Relaxed structures: I-4 Ni3P(101) on C2/m NbAs2(10-1)

2 cells of Ni3P(101) on 3 of NbAs2(10-1), with [010] along [101]; the film is strained by +3.8% and −0.9% in the plane and −1.3% along its normal. The learned potential PET-MAD placed the film on the substrate, for up to three pairs of terminations. DFT then relaxed up to 6 Å on each side of the interface, with the rest of the substrate held and the rest of the film rigid, and the same atoms of each slab alone.

The interface (48 As, 24 Nb, 72 Ni and 24 P atoms), relaxed in r2SCAN+rVV10:
168
Lattice="0 8.7606 0 -10.2135 0 0 0 0 38.4" pbc="T T F"
As -10.212 8.428 6.633
As -6.808 8.428 6.633
As -3.403 8.428 6.633
As -6.809 3.318 7.114
As -3.405 3.318 7.114
As 0 3.318 7.114
Nb -8.516 1.438 7.78
Nb -5.111 1.438 7.78
Nb -1.707 1.438 7.78
Nb -8.512 7.22 8.302
Nb -5.108 7.22 8.302
Nb -1.703 7.22 8.302
As -10.211 5.174 8.659
As -6.807 5.174 8.659
As -3.403 5.174 8.659
As -6.811 0.16 9.494
As -3.407 0.16 9.494
As -0.002 0.16 9.494
As -8.513 2.635 10.156
As -5.109 2.635 10.156
As -1.704 2.635 10.156
As -8.513 6.361 10.806
As -5.109 6.361 10.806
As -1.704 6.361 10.806
Nb -6.811 4.376 11.296
Nb -3.407 4.376 11.296
Nb -0.002 4.376 11.296
Nb -6.809 1.377 11.883
Nb -3.405 1.377 11.883
Nb 0 1.377 11.883
As -8.511 8.159 12.414
As -5.107 8.159 12.414
As -1.702 8.159 12.414
As -8.511 3.121 13.059
As -5.107 3.121 13.059
As -1.702 3.121 13.059
As -6.809 5.562 13.777
As -3.405 5.562 13.777
As 0 5.562 13.777
As -6.809 0.524 14.421
As -3.405 0.524 14.421
As 0 0.524 14.421
Nb -8.511 7.306 14.953
Nb -5.107 7.306 14.953
Nb -1.702 7.306 14.953
Nb -8.508 4.322 15.487
Nb -5.095 4.318 15.53
Nb -1.709 4.32 15.525
As -10.206 2.349 16.012
As -6.792 2.348 16.082
As -3.415 2.325 16.094
As -6.802 6.032 16.673
As -3.405 6.046 16.69
As -0.002 6.053 16.672
As -8.469 8.533 17.356
As -5.119 8.532 17.378
As -1.699 8.533 17.445
As -8.525 3.496 18.014
As -1.74 3.402 18.104
As -5.058 3.541 18.15
Nb -10.171 1.471 18.486
Nb -3.478 1.452 18.616
Nb -6.788 1.588 18.668
Nb -10.212 7.249 19.084
Nb -6.817 7.22 19.079
Nb -3.327 7.238 19.098
As -8.554 5.362 19.651
As -1.657 5.24 19.781
As -4.989 5.402 19.886
As -8.511 0.167 20.125
As -5.203 0.044 20.168
As -0.035 2.524 20.865
P -6.763 3.233 20.941
P -1.607 7.935 20.933
Ni -8.693 4.045 21.474
Ni -3.537 8.496 21.526
Ni -5.283 1.78 21.638
Ni -2.921 6.021 21.593
Ni -0.185 6.097 21.566
Ni -6.847 5.754 21.655
Ni -7.929 1.6 21.81
Ni -1.674 1.312 21.94
Ni -4.928 4.18 21.857
Ni -1.504 3.911 21.971
Ni -9.925 8.509 21.96
Ni -6.535 8.228 22.14
P -3.354 2.67 22.479
P -8.417 6.981 22.601
Ni -4.656 6.898 23.149
Ni -9.808 2.507 23.204
Ni -7.145 3.444 23.306
Ni -2.056 7.765 23.302
Ni -4.136 0.747 23.525
P -6.373 1.191 23.528
Ni -9.272 5.123 23.509
P -1.28 5.571 23.462
Ni -3.23 4.579 23.718
P -5.585 5.034 23.767
Ni -8.294 0.118 23.852
P -0.523 0.627 23.855
Ni -2.124 2.143 24.314
Ni -4.975 2.893 24.336
Ni -7.155 6.465 24.315
Ni -10.105 7.254 24.361
P -8.774 3.527 24.891
P -3.672 7.884 24.882
Ni -0.763 4.031 24.988
Ni -5.851 8.386 24.996
Ni -7.221 1.923 25.439
Ni -2.127 6.272 25.418
Ni -9.74 1.59 25.52
Ni -4.638 5.962 25.505
Ni -6.661 4.314 25.672
Ni -1.585 8.672 25.696
Ni -3.739 1.19 25.929
Ni -8.834 5.567 25.926
Ni -3.256 3.742 26.097
Ni -8.365 8.097 26.143
P -5.26 2.662 26.532
P -0.153 7.042 26.532
Ni -1.381 2.44 26.953
Ni -6.488 6.82 26.953
Ni -9.077 3.362 27.114
Ni -3.97 7.742 27.114
Ni -6.044 0.668 27.22
Ni -0.938 5.048 27.22
P -8.275 1.179 27.3
P -3.168 5.559 27.3
Ni -0.035 0.199 27.64
P -2.415 0.624 27.638
Ni -5.142 4.58 27.64
P -7.522 5.004 27.638
Ni -3.973 2.149 28.216
Ni -6.885 2.847 28.199
Ni -9.079 6.529 28.216
Ni -1.779 7.228 28.199
P -0.464 3.512 28.707
P -5.571 7.892 28.707
Ni -2.611 4.019 28.825
Ni -7.718 8.399 28.825
Ni -9.166 1.894 29.194
Ni -4.06 6.274 29.194
Ni -1.456 1.595 29.318
Ni -6.563 5.975 29.318
Ni -8.619 4.306 29.443
Ni -3.512 8.687 29.443
Ni -5.676 1.146 29.741
Ni -0.57 5.526 29.741
Ni -5.097 3.851 29.952
Ni -10.204 8.231 29.952
P -7.156 2.616 30.417
P -2.049 6.997 30.417
Ni -3.324 2.357 30.661
Ni -8.431 6.737 30.661
Ni -0.94 3.377 30.891
Ni -6.046 7.757 30.891
Ni -8.087 0.615 30.977
Ni -2.98 4.996 30.977
P -0.058 1.262 31.229
P -5.165 5.642 31.229
Ni -1.981 0.243 31.379
Ni -7.087 4.623 31.379
P -4.326 0.625 31.54
P -9.432 5.006 31.54
Ni -8.893 2.908 31.639
Ni -3.786 7.288 31.639
Ni -5.566 2.382 31.824
Ni -0.46 6.762 31.824

The strained slab of I-4 Ni3P(101) alone (72 Ni and 24 P atoms), relaxed in r2SCAN+rVV10:
96
Lattice="0 8.7606 0 -10.2135 0 0 0 0 24" pbc="T T F"
P -6.718 3.463 6.623
P -1.611 7.843 6.623
Ni -8.819 3.859 6.986
Ni -3.712 8.239 6.986
Ni -5.245 1.874 7.236
Ni -0.138 6.254 7.236
Ni -7.741 1.578 7.382
Ni -2.634 5.958 7.382
Ni -4.796 4.288 7.531
Ni -9.903 8.669 7.531
Ni -1.859 1.124 7.636
Ni -6.966 5.505 7.636
Ni -1.237 3.773 7.877
Ni -6.343 8.154 7.877
P -3.277 2.749 7.996
P -8.384 7.129 7.996
Ni -9.67 2.365 8.681
Ni -4.563 6.746 8.681
Ni -7.139 3.38 8.921
Ni -2.033 7.76 8.921
Ni -4.078 0.679 8.984
P -6.301 1.2 9.039
Ni -9.184 5.059 8.984
P -1.195 5.58 9.039
Ni -8.258 0.175 9.378
P -0.549 0.646 9.381
Ni -3.152 4.556 9.378
P -5.656 5.026 9.381
Ni -2.122 2.184 9.882
Ni -4.928 2.865 9.883
Ni -7.229 6.564 9.882
Ni -10.035 7.246 9.883
P -8.776 3.482 10.432
P -3.669 7.862 10.432
Ni -0.702 4.022 10.558
Ni -5.809 8.402 10.558
Ni -7.196 1.895 10.989
Ni -2.089 6.276 10.989
Ni -9.723 1.562 11.064
Ni -4.616 5.943 11.064
Ni -6.657 4.296 11.251
Ni -1.55 8.677 11.251
Ni -3.723 1.164 11.455
Ni -8.83 5.545 11.455
Ni -3.24 3.715 11.687
Ni -8.347 8.095 11.687
P -5.236 2.654 12.082
P -0.13 7.034 12.082
Ni -1.358 2.432 12.503
Ni -6.465 6.812 12.503
Ni -9.053 3.354 12.664
Ni -3.946 7.734 12.664
Ni -6.021 0.659 12.77
P -8.251 1.171 12.85
Ni -0.914 5.04 12.77
P -3.144 5.551 12.85
Ni -0.011 0.191 13.19
P -2.392 0.615 13.188
Ni -5.118 4.571 13.19
P -7.498 4.996 13.188
Ni -6.862 2.839 13.749
Ni -1.755 7.219 13.749
Ni -3.949 2.141 13.766
Ni -9.056 6.521 13.766
P -0.44 3.503 14.257
P -5.547 7.884 14.257
Ni -2.587 4.011 14.375
Ni -7.694 8.391 14.375
Ni -9.142 1.886 14.744
Ni -4.036 6.266 14.744
Ni -1.433 1.587 14.867
Ni -6.54 5.967 14.867
Ni -8.595 4.298 14.993
Ni -3.488 8.678 14.993
Ni -5.653 1.137 15.291
Ni -0.546 5.518 15.291
Ni -5.073 3.843 15.502
Ni -10.18 8.223 15.502
P -7.132 2.608 15.967
P -2.025 6.988 15.967
Ni -3.3 2.349 16.211
Ni -8.407 6.729 16.211
Ni -0.916 3.369 16.441
Ni -6.022 7.749 16.441
Ni -8.063 0.607 16.527
Ni -2.956 4.987 16.527
P -0.034 1.253 16.779
P -5.141 5.634 16.779
Ni -1.957 0.235 16.929
Ni -7.063 4.615 16.929
P -4.302 0.617 17.09
P -9.409 4.997 17.09
Ni -8.869 2.9 17.189
Ni -3.762 7.28 17.189
Ni -5.543 2.374 17.374
Ni -0.436 6.754 17.374

The interface (48 As, 24 Nb, 72 Ni and 24 P atoms), relaxed in r2SCAN+rVV10:
168
Lattice="0 8.7606 0 -10.2135 0 0 0 0 40.32" pbc="T T F"
As -10.212 8.428 7.403
As -6.808 8.428 7.403
As -3.403 8.428 7.403
As -6.809 3.318 7.884
As -3.405 3.318 7.884
As 0 3.318 7.884
Nb -8.516 1.438 8.55
Nb -5.111 1.438 8.55
Nb -1.707 1.438 8.55
Nb -8.512 7.22 9.072
Nb -5.108 7.22 9.072
Nb -1.703 7.22 9.072
As -10.211 5.174 9.43
As -6.807 5.174 9.43
As -3.403 5.174 9.43
As -6.811 0.16 10.264
As -3.407 0.16 10.264
As -0.002 0.16 10.264
As -8.513 2.635 10.926
As -5.109 2.635 10.926
As -1.704 2.635 10.926
As -8.513 6.361 11.577
As -5.109 6.361 11.577
As -1.704 6.361 11.577
Nb -6.811 4.376 12.067
Nb -3.407 4.376 12.067
Nb -0.002 4.376 12.067
Nb -6.809 1.377 12.653
Nb -3.405 1.377 12.653
Nb 0 1.377 12.653
As -8.511 8.159 13.185
As -5.107 8.159 13.185
As -1.702 8.159 13.185
As -8.511 3.121 13.829
As -5.107 3.121 13.829
As -1.702 3.121 13.829
As -6.809 5.562 14.547
As -3.405 5.562 14.547
As 0 5.562 14.547
As -6.809 0.524 15.192
As -3.405 0.524 15.192
As 0 0.524 15.192
Nb -8.511 7.306 15.723
Nb -5.107 7.306 15.723
Nb -1.702 7.306 15.723
Nb -8.509 4.323 16.271
Nb -5.111 4.333 16.305
Nb -1.714 4.327 16.283
As -6.783 2.34 16.803
As -3.418 2.346 16.801
As -0.024 2.342 16.771
As -0.002 6.093 17.434
As -6.814 6.091 17.475
As -3.415 6.084 17.491
As -5.126 8.461 18.216
As -1.714 8.496 18.18
As -8.499 8.563 18.165
As -8.513 3.409 18.755
As -1.76 3.496 18.829
As -5.098 3.453 18.889
Nb -3.374 1.451 19.306
Nb -0.055 1.535 19.297
Nb -6.802 1.491 19.35
Nb -10.189 7.316 19.858
Nb -3.409 7.193 20.026
Nb -6.908 7.259 20.038
As -8.57 5.397 20.054
As -1.631 5.368 20.357
As -5.2 5.249 20.67
As -4.941 0.474 20.971
As -8.772 0.539 21.067
As -1.692 0.528 21.157
Ni -6.01 3.11 22.04
Ni -6.795 0.64 22.156
Ni -0.641 4.515 22.229
Ni -8.832 5.944 22.213
Ni -1.296 7.203 22.23
Ni -5.26 7.272 22.219
Ni -3.715 1.891 22.302
P -8.081 3.642 22.341
Ni -9.754 2.304 22.51
P -2.487 3.581 22.804
Ni -4.269 4.832 22.766
P -7.318 7.35 22.842
P -3.349 7.057 23.043
Ni -8.903 0.072 23.348
Ni -1.531 1.193 23.336
Ni -6.693 5.24 23.258
P -5.411 1.67 23.74
P -0.15 6.037 23.785
Ni -7.568 2.127 23.94
Ni -2.236 5.606 24.006
Ni -3.828 0.045 24.295
Ni -8.937 4.317 24.283
Ni -1.06 3.537 24.445
Ni -6.309 8.449 24.427
Ni -3.273 2.41 24.666
Ni -4.819 6.303 24.731
Ni -8.367 6.696 24.692
Ni -5.395 3.654 24.759
Ni -0.359 7.935 24.828
Ni -9.957 1.647 25.08
P -1.856 0.676 25.404
P -6.913 5.068 25.425
Ni -8.116 0.379 25.894
Ni -3.177 4.773 25.946
Ni -5.687 1.434 26.036
Ni -0.597 5.651 25.978
Ni -2.662 7.347 26
Ni -7.751 3.078 26.132
P -9.928 3.542 26.236
P -4.853 7.975 26.178
Ni -1.675 2.532 26.606
P -4.148 2.985 26.592
Ni -6.713 6.931 26.558
P -9.281 7.411 26.581
Ni -3.481 0.817 27.008
Ni -8.588 5.281 27.012
Ni -0.6 0.132 27.136
Ni -5.668 4.511 27.139
P -7.298 1.5 27.617
P -2.192 5.88 27.617
Ni -9.451 2.027 27.726
Ni -4.344 6.407 27.726
Ni -0.613 4.282 28.164
Ni -5.719 8.662 28.164
Ni -3.149 3.953 28.254
Ni -8.255 8.333 28.254
Ni -5.18 2.292 28.434
Ni -0.073 6.673 28.434
Ni -7.375 3.525 28.625
Ni -2.268 7.905 28.625
Ni -1.764 1.7 28.848
Ni -6.87 6.08 28.848
P -3.74 0.668 29.23
P -8.846 5.049 29.23
Ni -10.087 0.45 29.716
Ni -4.98 4.831 29.716
Ni -7.694 1.343 29.838
Ni -2.587 5.723 29.838
Ni -9.63 3.003 29.946
Ni -4.523 7.384 29.946
P -1.649 3.552 30.025
P -6.756 7.933 30.025
Ni -3.582 2.605 30.358
P -6.073 3.051 30.361
Ni -8.689 6.986 30.358
P -0.966 7.432 30.361
Ni -5.424 0.891 30.686
Ni -0.317 5.272 30.686
Ni -2.521 0.125 30.97
Ni -7.628 4.505 30.97
Ni -1.165 2.007 31.494
Ni -6.272 6.388 31.494
P -9.214 1.459 31.655
P -4.107 5.84 31.655
Ni -4.985 3.863 32.031
Ni -2.418 4.221 31.982
Ni -10.092 8.243 32.031
Ni -7.525 8.601 31.982
Ni -7.162 2.301 32.117
Ni -2.055 6.681 32.117
Ni -9.481 3.595 32.313
Ni -4.374 7.976 32.313
Ni -3.761 1.676 32.498
Ni -8.868 6.056 32.498
P -5.695 0.846 32.949
P -0.589 5.226 32.949

The strained slab of I-4 Ni3P(101) alone (72 Ni and 24 P atoms), relaxed in r2SCAN+rVV10:
96
Lattice="0 8.7606 0 -10.2135 0 0 0 0 24" pbc="T T F"
Ni -6.456 0.57 6.628
Ni -1.347 4.949 6.628
Ni -3.84 1.485 6.788
Ni -5.948 3.174 6.829
P -8.072 3.747 6.816
Ni -8.947 5.864 6.788
Ni -0.841 7.554 6.829
P -2.966 8.128 6.816
P -2.178 2.998 7.043
P -7.286 7.379 7.043
Ni -10.037 2.766 7.197
Ni -4.93 7.147 7.197
Ni -8.9 0.019 7.634
Ni -3.792 4.398 7.635
Ni -1.557 0.964 7.666
Ni -6.664 5.345 7.666
P -5.484 1.599 8.213
P -0.377 5.979 8.214
Ni -2.623 6.45 8.25
Ni -7.729 2.07 8.25
Ni -3.877 -0.001 8.811
Ni -8.984 4.379 8.811
Ni -1.301 3.982 8.879
Ni -6.408 8.362 8.879
Ni -3.269 2.367 9.085
Ni -8.377 6.747 9.084
Ni -5.478 3.616 9.223
Ni -0.371 7.996 9.224
Ni -10.092 1.754 9.404
Ni -4.985 6.135 9.404
P -1.878 0.718 9.842
P -6.985 5.098 9.842
Ni -8.237 0.476 10.269
Ni -3.131 4.856 10.269
Ni -5.738 1.42 10.445
Ni -0.631 5.8 10.445
Ni -7.791 3.067 10.512
Ni -2.685 7.448 10.511
P -10.023 3.596 10.617
P -4.916 7.976 10.617
Ni -1.725 2.61 11.002
P -4.167 3.055 10.978
Ni -6.832 6.99 11.001
P -9.274 7.435 10.978
Ni -3.531 0.895 11.428
Ni -8.638 5.275 11.428
Ni -0.598 0.169 11.553
Ni -5.705 4.549 11.553
P -7.342 1.549 12.024
P -2.236 5.929 12.024
Ni -9.495 2.075 12.133
Ni -4.388 6.456 12.133
Ni -0.657 4.331 12.571
Ni -5.763 8.711 12.571
Ni -3.193 4.002 12.661
Ni -8.299 8.382 12.661
Ni -5.224 2.341 12.841
Ni -0.117 6.722 12.841
Ni -7.419 3.574 13.033
Ni -2.312 7.954 13.033
Ni -1.808 1.749 13.256
Ni -6.915 6.129 13.256
P -3.784 0.717 13.638
P -8.89 5.098 13.638
Ni -10.131 0.499 14.123
Ni -5.024 4.88 14.123
Ni -7.738 1.391 14.246
Ni -2.631 5.772 14.246
Ni -9.674 3.052 14.353
P -1.693 3.601 14.432
Ni -4.567 7.433 14.353
P -6.8 7.981 14.432
Ni -3.626 2.654 14.765
P -6.117 3.1 14.768
Ni -8.733 7.035 14.765
P -1.01 7.481 14.768
Ni -5.468 0.94 15.093
Ni -0.361 5.321 15.093
Ni -2.565 0.174 15.378
Ni -7.672 4.554 15.378
Ni -1.21 2.056 15.902
Ni -6.316 6.436 15.902
P -9.258 1.508 16.062
P -4.151 5.888 16.062
Ni -5.029 3.912 16.438
Ni -2.462 4.27 16.39
Ni -10.136 8.292 16.438
Ni -7.569 8.65 16.39
Ni -7.206 2.349 16.524
Ni -2.099 6.73 16.524
Ni -9.525 3.644 16.72
Ni -4.418 8.024 16.72
Ni -3.805 1.725 16.905
Ni -8.912 6.105 16.905
P -5.739 0.895 17.356
P -0.633 5.275 17.356

The interface (48 As, 24 Nb, 72 Ni and 24 P atoms), relaxed in r2SCAN+rVV10:
168
Lattice="0 8.7606 0 -10.2135 0 0 0 0 38.4" pbc="T T F"
As -10.212 8.428 6.518
As -6.808 8.428 6.518
As -3.403 8.428 6.518
As -6.809 3.318 6.999
As -3.405 3.318 6.999
As 0 3.318 6.999
Nb -8.516 1.438 7.665
Nb -5.111 1.438 7.665
Nb -1.707 1.438 7.665
Nb -8.512 7.22 8.187
Nb -5.108 7.22 8.187
Nb -1.703 7.22 8.187
As -10.211 5.174 8.544
As -6.807 5.174 8.544
As -3.403 5.174 8.544
As -6.811 0.16 9.379
As -3.407 0.16 9.379
As -0.002 0.16 9.379
As -8.513 2.635 10.041
As -5.109 2.635 10.041
As -1.704 2.635 10.041
As -8.513 6.361 10.691
As -5.109 6.361 10.691
As -1.704 6.361 10.691
Nb -6.811 4.376 11.181
Nb -3.407 4.376 11.181
Nb -0.002 4.376 11.181
Nb -6.809 1.377 11.768
Nb -3.405 1.377 11.768
Nb 0 1.377 11.768
As -8.511 8.159 12.299
As -5.107 8.159 12.299
As -1.702 8.159 12.299
As -8.511 3.121 12.944
As -5.107 3.121 12.944
As -1.702 3.121 12.944
As -6.809 5.562 13.661
As -3.405 5.562 13.661
As 0 5.562 13.661
As -6.809 0.524 14.306
As -3.405 0.524 14.306
As 0 0.524 14.306
Nb -8.511 7.306 14.837
Nb -5.107 7.306 14.837
Nb -1.702 7.306 14.837
Nb -8.516 4.336 15.396
Nb -5.097 4.337 15.379
Nb -1.691 4.337 15.448
As -6.806 2.366 15.829
As -3.377 2.359 15.874
As -0.007 2.358 15.939
As -6.819 6.091 16.582
As -3.393 6.091 16.591
As 0.001 6.099 16.622
As -8.514 8.489 17.293
As -5.124 8.493 17.278
As -1.645 8.482 17.3
As -5.05 3.443 17.869
As -8.52 3.512 17.942
As -1.667 3.525 18.156
Nb -6.801 1.53 18.298
Nb -3.339 1.486 18.348
Nb -10.193 1.504 18.465
Nb -6.88 7.21 19.093
Nb -3.407 7.285 19.052
Nb -10.181 7.351 19.155
As -5.092 5.353 19.307
As -8.649 5.261 19.619
As -5.089 0.753 20.032
As -1.776 5.411 20.031
As -1.786 0.309 20.129
As -8.275 0.502 20.092
Ni -10.149 3.427 20.945
Ni -5.063 7.596 21.132
Ni -10.075 0.875 21.352
Ni -4.793 5.208 21.499
P -6.755 6.247 21.675
P -1.559 2.178 21.932
Ni -2.556 4.073 21.916
Ni -7.996 2.067 21.997
Ni -0.456 5.672 22.024
Ni -2.869 6.584 21.965
Ni -7.579 8.245 22.137
Ni -5.518 1.199 22.241
P -4.78 3.288 22.328
P -9.863 7.673 22.311
Ni -1.708 0.018 22.627
P -8.933 4.027 22.634
Ni -6.741 4.317 22.722
P -3.898 8.41 22.789
Ni -3.335 1.866 23.209
Ni -8.435 6.137 23.199
Ni -0.092 2.456 23.413
Ni -5.404 6.795 23.404
P -1.982 5.394 23.694
P -7.134 1.01 23.754
Ni -9.248 0.388 23.853
Ni -4.085 4.795 23.887
Ni -5.557 2.654 24.338
Ni -0.51 7.044 24.274
Ni -8.058 2.953 24.407
Ni -2.988 7.306 24.411
Ni -10.073 4.69 24.541
Ni -5.014 0.29 24.622
Ni -1.984 3.382 24.722
Ni -7.177 7.761 24.766
Ni -1.575 0.815 24.973
Ni -6.695 5.218 25.026
P -3.536 1.891 25.427
P -8.671 6.263 25.423
Ni -9.895 2.1 25.846
Ni -4.796 6.483 25.849
Ni -7.402 1.168 26.004
Ni -2.29 5.542 25.994
Ni -4.35 3.874 26.101
Ni -9.483 8.251 26.08
P -6.6 3.366 26.187
P -1.502 7.742 26.178
P -0.703 3.925 26.506
P -5.832 8.291 26.53
Ni -8.545 4.352 26.554
Ni -3.439 8.732 26.554
Ni -5.203 1.7 27.014
Ni -0.096 6.08 27.014
Ni -2.251 2.403 27.106
Ni -7.357 6.783 27.106
P -9.007 1.038 27.565
P -3.9 5.418 27.565
Ni -0.945 0.495 27.697
Ni -6.052 4.876 27.697
Ni -7.433 2.643 28.136
Ni -2.326 7.023 28.136
Ni -9.966 2.971 28.224
Ni -4.86 7.351 28.224
Ni -6.895 0.24 28.371
Ni -1.788 4.62 28.371
Ni -3.969 3.365 28.574
Ni -9.076 7.745 28.574
Ni -3.508 0.796 28.824
Ni -8.614 5.176 28.824
P -5.487 1.869 29.267
P -0.381 6.25 29.267
Ni -1.604 2.097 29.616
Ni -6.711 6.477 29.616
Ni -9.406 1.151 29.724
Ni -4.299 5.532 29.724
P -8.508 3.327 30.01
Ni -6.214 3.87 29.959
P -3.401 7.707 30.01
Ni -1.107 8.25 29.959
P -2.633 3.935 30.327
P -7.74 8.315 30.327
Ni -0.273 4.351 30.387
Ni -5.38 8.731 30.387
Ni -7.204 1.665 30.691
Ni -2.097 6.045 30.691
Ni -4.13 2.381 30.855
Ni -9.237 6.761 30.855
Ni -2.86 0.492 31.378
Ni -7.966 4.872 31.378
P -0.762 1.018 31.526
P -5.869 5.399 31.526
Ni -9.489 2.587 31.754
Ni -4.382 6.968 31.754
Ni -9.037 0.149 31.924
Ni -1.798 2.875 31.949
Ni -3.93 4.529 31.924
Ni -6.905 7.256 31.949

The strained slab of I-4 Ni3P(101) alone (72 Ni and 24 P atoms), relaxed in r2SCAN+rVV10:
96
Lattice="0 8.7606 0 -10.2135 0 0 0 0 24" pbc="T T F"
Ni -0.112 3.417 6.592
Ni -5.219 7.798 6.593
Ni -9.844 0.876 6.923
Ni -4.737 5.257 6.924
P -1.519 1.926 7.159
P -6.625 6.307 7.16
Ni -7.966 2.143 7.525
Ni -2.858 6.523 7.525
Ni -2.471 3.901 7.588
Ni -7.578 8.281 7.588
Ni -5.555 1.224 7.655
P -4.717 3.29 7.711
Ni -0.448 5.604 7.655
P -9.824 7.67 7.71
P -8.946 4.042 8.054
Ni -6.693 4.325 8.114
P -3.839 8.422 8.054
Ni -1.586 8.706 8.115
Ni -3.302 1.764 8.572
Ni -8.409 6.144 8.572
Ni -0.212 2.456 8.846
Ni -5.318 6.837 8.847
P -7.101 1.017 9.167
P -1.994 5.397 9.167
Ni -9.221 0.433 9.316
Ni -4.113 4.814 9.316
Ni -5.545 2.663 9.744
Ni -0.438 7.043 9.744
Ni -8.058 2.993 9.848
Ni -2.951 7.373 9.849
Ni -4.944 0.293 10.026
Ni -10.051 4.673 10.026
Ni -2.021 3.384 10.195
Ni -7.127 7.765 10.194
Ni -1.558 0.834 10.422
Ni -6.664 5.215 10.422
P -3.527 1.882 10.827
P -8.634 6.262 10.827
Ni -9.875 2.102 11.281
Ni -4.769 6.482 11.281
Ni -7.376 1.179 11.426
Ni -2.269 5.559 11.426
Ni -4.328 3.87 11.52
Ni -9.434 8.251 11.52
P -6.573 3.37 11.608
P -1.467 7.75 11.608
P -0.686 3.921 11.945
P -5.793 8.302 11.945
Ni -8.515 4.354 11.979
Ni -3.409 8.734 11.979
Ni -5.173 1.702 12.439
Ni -0.066 6.082 12.439
Ni -2.221 2.404 12.532
Ni -7.327 6.785 12.532
P -8.977 1.04 12.991
P -3.87 5.42 12.991
Ni -0.915 0.497 13.123
Ni -6.022 4.878 13.123
Ni -7.403 2.644 13.562
Ni -9.936 2.973 13.649
Ni -2.296 7.025 13.562
Ni -4.83 7.353 13.649
Ni -6.865 0.242 13.796
Ni -1.758 4.622 13.796
Ni -3.939 3.367 13.999
Ni -9.046 7.747 13.999
Ni -3.478 0.798 14.249
Ni -8.584 5.178 14.249
P -5.457 1.871 14.693
P -0.35 6.251 14.693
Ni -1.574 2.099 15.041
Ni -6.681 6.479 15.041
Ni -9.376 1.153 15.15
Ni -4.269 5.534 15.15
P -8.478 3.329 15.436
Ni -6.184 3.872 15.384
P -3.371 7.709 15.436
Ni -1.077 8.252 15.384
P -2.603 3.937 15.753
Ni -0.243 4.352 15.813
P -7.71 8.317 15.753
Ni -5.35 8.733 15.813
Ni -7.174 1.667 16.117
Ni -2.067 6.047 16.117
Ni -4.1 2.383 16.281
Ni -9.207 6.763 16.281
Ni -2.83 0.493 16.804
Ni -7.936 4.874 16.804
P -0.732 1.02 16.952
P -5.839 5.4 16.952
Ni -9.459 2.589 17.179
Ni -4.352 6.969 17.179
Ni -9.007 0.151 17.35
Ni -1.768 2.877 17.375
Ni -3.9 4.531 17.35
Ni -6.875 7.258 17.375
